Relaxed surfaces of OsPt3Sc4 (Im-3m)

Miller indices refer to the conventional cell with roughly a = 6.5 Å. A slab's termination, or an adsorbate's site, needn't be the most stable one. Unless it was free, the lattice is the bulk crystal's, which may come from another functional.

A (110) slab (3 Os, 9 Pt and 12 Sc atoms), relaxed in r2SCAN with the first 8 atoms held:
24
Lattice="5.6433 0 0 -1.8811 5.3206 0 0 0 26.4194" pbc="T T F"
Os 0 0 12.058
Sc 2.822 0 12.058
Sc -0.941 2.66 12.058
Pt 1.881 2.66 12.058
Sc 0.941 1.33 14.362
Pt 3.762 1.33 14.362
Pt 0 3.99 14.362
Sc 2.822 3.99 14.362
Sc 2.822 0 7.362
Sc -0.941 2.66 7.362
Pt 0 0 7.6
Os 1.881 2.66 7.65
Sc 0.948 1.341 9.73
Sc 2.814 3.979 9.73
Pt 3.789 1.311 9.754
Pt -0.027 4.009 9.754
Pt 0 0 16.691
Sc 2.822 0 16.677
Sc -0.941 2.66 16.677
Os 1.881 2.66 16.68
Pt 3.749 1.34 18.795
Pt 0.013 3.981 18.795
Sc 0.952 1.346 18.997
Sc 2.81 3.974 18.997

A (211) slab (4 Os, 12 Pt and 16 Sc atoms), relaxed in r2SCAN with the first 16 atoms held:
32
Lattice="5.6433 0 0 0 9.2155 0 0 0 24.211" pbc="T T F"
Pt 0 0 10.11
Sc 2.822 0 10.11
Os 0 4.608 10.11
Sc 2.822 4.608 10.11
Sc 0.941 2.304 11.44
Pt 3.762 2.304 11.44
Sc 0.941 6.912 11.44
Pt 3.762 6.912 11.44
Os 1.881 0 12.771
Sc 4.703 0 12.771
Pt 1.881 4.608 12.771
Sc 4.703 4.608 12.771
Pt 0 2.304 14.101
Sc 2.822 2.304 14.101
Pt 0 6.912 14.101
Sc 2.822 6.912 14.101
Sc 0.876 0 7.485
Sc 0.906 4.608 7.568
Pt 3.78 4.608 7.674
Os 3.953 0 7.771
Sc 4.587 2.293 8.697
Sc 4.587 6.922 8.697
Pt 1.723 2.333 8.814
Pt 1.723 6.882 8.814
Pt 3.924 0 15.369
Os 3.921 4.608 15.367
Sc 1.058 0 15.52
Sc 1.03 4.608 15.511
Pt 1.885 2.343 16.532
Pt 1.885 6.872 16.532
Sc 4.674 2.411 16.719
Sc 4.674 6.805 16.719

A (321) slab (6 Os, 18 Pt and 24 Sc atoms), relaxed in r2SCAN with the first 16 atoms held:
48
Lattice="5.6433 0 0 -1.8811 14.0769 0 0 0 24.4786" pbc="T T F"
Pt 1.881 5.53 10.933
Sc 4.703 5.53 10.933
Sc 0.941 12.569 10.933
Pt 3.762 12.569 10.933
Os 0 3.016 11.804
Sc 2.822 3.016 11.804
Sc -0.941 10.055 11.804
Pt 1.881 10.055 11.804
Sc 0.941 0.503 12.675
Pt 3.762 0.503 12.675
Pt 0 7.541 12.675
Sc 2.822 7.541 12.675
Sc 0.941 5.027 13.545
Pt 3.762 5.027 13.545
Os 0 12.066 13.545
Sc 2.822 12.066 13.545
Sc 2.915 1.411 7.508
Sc -0.935 8.557 7.583
Pt 0.088 1.327 7.685
Pt 1.981 8.375 7.707
Sc -0.933 12.992 8.238
Sc 2.871 5.95 8.314
Pt -0.012 6.158 8.493
Os 1.779 13.184 8.516
Sc 0.805 3.514 9.088
Sc 2.657 10.604 9.074
Pt -0.16 10.527 9.248
Pt 3.639 3.472 9.276
Pt 1.873 1.038 10.092
Sc 4.713 0.995 10.095
Sc 0.931 8.048 10.099
Os 3.746 8.055 10.074
Pt 1.832 2.522 14.359
Sc 4.661 2.53 14.396
Sc 0.934 9.546 14.383
Pt 3.767 9.549 14.401
Os 1.997 7.092 15.204
Pt -1.737 14.073 15.22
Sc -0.85 7.011 15.391
Sc 1.078 14.052 15.427
Pt -0.002 4.474 16.001
Pt 1.89 11.428 15.984
Sc -0.948 11.594 16.154
Sc 2.782 4.64 16.267
Os 3.461 2.2 16.676
Pt -0.077 9.137 16.773
Sc 0.926 2.023 16.95
Sc 2.738 8.895 16.955

A (111) slab (6 Os, 18 Pt and 24 Sc atoms), relaxed in r2SCAN with the first 20 atoms held:
48
Lattice="9.2155 0 0 4.6078 7.9809 0 0 0 26.1867" pbc="T T F"
Sc 0 0 11.212
Sc 4.608 0 11.212
Sc 2.304 3.99 11.212
Sc 6.912 3.99 11.212
Pt 2.304 1.33 12.153
Pt 6.912 1.33 12.153
Pt 4.608 5.321 12.153
Os 9.216 5.321 12.153
Sc 4.608 2.66 13.093
Sc 9.216 2.66 13.093
Sc 6.912 6.651 13.093
Sc 11.519 6.651 13.093
Os 0 0 14.034
Pt 4.608 0 14.034
Pt 2.304 3.99 14.034
Pt 6.912 3.99 14.034
Sc 2.304 1.33 14.974
Sc 6.912 1.33 14.974
Sc 4.608 5.321 14.974
Sc 9.216 5.321 14.974
Sc 6.879 6.67 7.561
Sc 4.646 2.638 7.68
Pt 4.506 0.08 8.563
Pt 2.453 3.904 8.609
Pt 6.791 4.038 8.563
Os 4.923 7.799 8.617
Sc 9.271 5.288 9.218
Sc 6.969 1.297 9.275
Sc 2.241 1.356 9.324
Sc 4.554 5.362 9.324
Os 4.674 2.622 10.304
Pt 9.17 2.719 10.322
Pt 6.992 6.604 10.328
Pt 11.446 6.66 10.322
Os 4.654 2.634 15.813
Pt 9.145 2.667 15.875
Pt 6.962 6.621 15.874
Pt 11.478 6.708 15.875
Sc 2.383 3.945 16.837
Sc 4.681 7.938 16.877
Sc 4.551 0.092 17.011
Sc 6.804 3.994 17.011
Pt 7.06 1.244 17.637
Pt 2.2 1.431 17.589
Os 9.347 5.245 17.579
Pt 4.468 5.361 17.589
Sc 9.251 2.816 18.593
Sc 11.402 6.542 18.593
